Relaxed structures: Im-3m V(110) on I-42m Cu2WS4(001)

9 cells of V(110) on 2 of Cu2WS4(001), with [1-12] along [110]; the film is strained by +4.6% and −1.4% in the plane and −2.1% along its normal. The learned potential PET-MAD placed the film on the substrate, for up to three pairs of terminations. DFT then relaxed up to 6 Å on each side of the interface, with the rest of the substrate held and the rest of the film rigid, and the same atoms of each slab alone.

The interface (Cu16S32V54W8), relaxed in r2SCAN+rVV10:
110
Lattice="5.3975 5.3975 0 -5.3975 5.3975 0 0 0 43.2" pbc="T T F"
S 1.407 1.408 6.894
S -1.409 3.987 6.894
S 3.988 3.987 6.894
S 1.407 6.806 6.894
Cu 0 2.694 8.197
W 2.698 2.698 8.181
Cu -2.701 5.398 8.193
Cu 2.697 5.398 8.193
Cu 0 8.092 8.197
W 2.698 8.096 8.181
S 1.409 3.984 9.48
S -1.416 6.807 9.48
S 3.982 6.808 9.48
S 1.409 9.381 9.48
S 1.288 1.288 12.012
S -1.288 4.109 12.012
S 4.109 4.109 12.012
S 1.288 6.685 12.012
W 0 0 13.301
Cu 0 2.699 13.301
Cu -2.699 5.397 13.301
W 0 5.397 13.301
Cu 2.699 5.397 13.301
Cu 0 8.096 13.301
S -1.288 1.288 14.589
S -4.109 4.109 14.589
S 1.288 4.109 14.589
S -1.288 6.685 14.589
S 1.411 1.411 17.064
S -1.411 3.987 17.064
S 3.987 3.987 17.064
S 1.411 6.808 17.064
W -2.699 2.699 18.353
Cu 0 2.699 18.353
W 2.699 2.699 18.353
Cu -2.699 5.397 18.353
Cu 2.699 5.397 18.353
Cu 0 8.096 18.353
S -1.411 1.411 19.641
S -3.987 3.987 19.641
S 1.411 3.987 19.641
S -1.411 6.808 19.641
S -1.036 4.36 21.863
S -4.354 6.42 21.862
S 4.037 4.102 22.469
S 1.364 6.682 22.466
Cu 0.01 2.694 22.782
Cu -2.695 5.389 22.82
W 0.009 5.4 23.726
W 0 10.777 23.726
Cu 0.003 8.089 23.837
Cu 2.702 5.399 23.902
S -3.548 3.989 24.409
S -1.841 6.789 24.409
S -1.254 1.862 24.574
S 1.265 3.519 24.575
V 2.069 7.681 25.999
V -2.059 8.493 26
V 0.845 1.785 26.094
V -0.835 3.595 26.095
V -2.694 5.389 26.074
V -0.258 6.624 26.172
V 0.267 9.551 26.172
V 1.517 4.919 26.317
V 3.891 5.86 26.318
V -3.012 3.878 28.137
V -2.377 6.898 28.138
V -1.196 2.133 28.206
V 1.206 3.245 28.206
V 3.599 4.436 28.242
V -0.612 5.066 28.192
V -4.776 5.71 28.193
V 1.808 6.34 28.242
V 0.005 8.087 28.172
V 0.921 1.778 30.239
V -0.913 3.596 30.238
V -2.695 5.386 30.197
V -0.309 6.589 30.222
V 2.107 7.792 30.233
V -2.1 8.377 30.233
V 0.317 9.58 30.222
V 1.49 4.784 30.254
V 3.916 5.988 30.254
V -1.197 2.083 32.279
V 1.202 3.283 32.279
V -2.996 3.882 32.279
V 3.601 4.482 32.279
V -0.597 5.082 32.279
V -4.795 5.682 32.279
V 1.802 6.281 32.279
V -2.396 6.881 32.279
V 0.003 8.08 32.279
V 0.898 1.779 34.381
V -0.901 3.578 34.381
V 1.498 4.777 34.381
V -2.7 5.377 34.381
V 3.897 5.977 34.381
V -0.301 6.576 34.381
V 2.098 7.776 34.381
V -2.1 8.375 34.381
V 0.299 9.575 34.381
V -1.205 2.075 36.3
V 1.194 3.275 36.3
V -3.004 3.874 36.3
V 3.593 4.474 36.3
V -0.605 5.074 36.3
V -4.803 5.673 36.3
V 1.794 6.273 36.3
V -2.404 6.873 36.3
V -0.006 8.072 36.3

The strained slab of Im-3m V(110) alone (V54), relaxed in r2SCAN+rVV10:
54
Lattice="5.3975 5.3975 0 -5.3975 5.3975 0 0 0 24" pbc="T T F"
V 0.9 1.79 6.962
V -0.899 3.589 6.962
V 1.5 4.789 6.962
V -2.698 5.388 6.962
V 3.899 5.988 6.962
V -0.299 6.588 6.962
V 2.1 7.787 6.962
V -2.098 8.387 6.962
V 0.301 9.586 6.962
V -1.198 2.091 8.917
V 1.2 3.291 8.917
V -2.998 3.89 8.917
V 3.599 4.49 8.917
V -0.599 5.09 8.917
V -4.797 5.69 8.917
V 1.8 6.289 8.917
V -2.398 6.889 8.917
V 0.001 8.089 8.917
V 0.901 1.792 10.981
V -0.899 3.592 10.981
V 1.5 4.791 10.981
V -2.698 5.391 10.981
V 3.899 5.99 10.981
V -0.299 6.59 10.981
V 2.1 7.79 10.981
V -2.098 8.389 10.981
V 0.301 9.589 10.981
V -1.199 2.091 13.017
V 1.2 3.29 13.017
V -2.998 3.89 13.017
V 3.599 4.489 13.017
V -0.599 5.089 13.017
V -4.797 5.689 13.017
V 1.8 6.289 13.017
V -2.398 6.888 13.017
V 0.001 8.088 13.017
V 0.896 1.786 15.119
V -0.903 3.585 15.119
V 1.496 4.785 15.119
V -2.702 5.384 15.119
V 3.895 5.984 15.119
V -0.303 6.584 15.119
V 2.096 7.783 15.119
V -2.102 8.383 15.119
V 0.296 9.582 15.119
V -1.207 2.082 17.038
V 1.192 3.282 17.038
V -3.006 3.882 17.038
V 3.591 4.481 17.038
V -0.607 5.081 17.038
V -4.806 5.681 17.038
V 1.791 6.28 17.038
V -2.407 6.88 17.038
V -0.008 8.08 17.038
